Relaxed crystal structures

V2RhIr (Amm2), relaxed in r2SCAN:
{"group": "Amm2", "cell": {"a": 2.802, "b": 5.744, "c": 6.715}, "sites": [["V", "4d", 0, 0.2954, 0], ["Ir", "2b", 0.5, 0, 0.2178], ["Rh", "2b", 0.5, 0, 0.7846]]}

TiV2Pt (P42/mmc), relaxed in r2SCAN:
{"group": "P4_2/mmc", "cell": {"a": 4.852, "c": 4.888}, "sites": [["V", "4k", 0.2508, 0.5, 0.5], ["Ti", "2e", 0, 0, 0.25], ["Pt", "2c", 0, 0.5, 0]]}

V2TcFe (Fm-3m), relaxed in r2SCAN:
{"group": "Fm-3m", "cell": {"a": 5.936}, "sites": [["V", "8c", 0.25, 0.25, 0.25], ["Fe", "4a", 0, 0, 0], ["Tc", "4b", 0.5, 0.5, 0.5]]}

ScTiV2 (Fm-3m), relaxed in PBEsol:
{"group": "Fm-3m", "cell": {"a": 6.443}, "sites": [["V", "8c", 0.25, 0.25, 0.25], ["Ti", "4a", 0, 0, 0], ["Sc", "4b", 0.5, 0.5, 0.5]]}

V2CTe (P63/mmc), relaxed in PBEsol:
{"group": "P6_3/mmc", "cell": {"a": 3.214, "c": 11.971}, "sites": [["V", "4f", "1/3", "2/3", 0.5774], ["Te", "2c", "1/3", "2/3", 0.25], ["C", "2a", 0, 0, 0]]}

V2CoNi (P4/mmm), relaxed in PBEsol:
{"group": "P4/mmm", "cell": {"a": 3.557, "c": 3.579}, "sites": [["V", "2e", 0, 0.5, 0.5], ["Ni", "1a", 0, 0, 0], ["Co", "1c", 0.5, 0.5, 0]]}

V2SiAs (P-6m2), relaxed in r2SCAN:
{"group": "P-6m2", "cell": {"a": 3.271, "c": 6.532}, "sites": [["V", "2g", 0, 0, 0.2513], ["Si", "1c", "1/3", "2/3", 0], ["As", "1f", "2/3", "1/3", 0.5]]}

V2SiAs (P-6m2), relaxed in PBEsol:
{"group": "P-6m2", "cell": {"a": 3.028, "c": 6.961}, "sites": [["V", "2g", 0, 0, 0.2513], ["Si", "1c", "1/3", "2/3", 0], ["As", "1f", "2/3", "1/3", 0.5]]}

V2CSb (P63/mmc), relaxed in r2SCAN:
{"group": "P6_3/mmc", "cell": {"a": 3.166, "c": 12.564}, "sites": [["V", "4f", "1/3", "2/3", 0.5775], ["Sb", "2c", "1/3", "2/3", 0.25], ["C", "2a", 0, 0, 0]]}
